Relaxed crystal structures

Co2WGa (Fm-3m), relaxed in r2SCAN:
{"group": "Fm-3m", "cell": {"a": 5.863}, "sites": [["Co", "8c", 0.25, 0.25, 0.25], ["W", "4a", 0, 0, 0], ["Ga", "4b", 0.5, 0.5, 0.5]]}
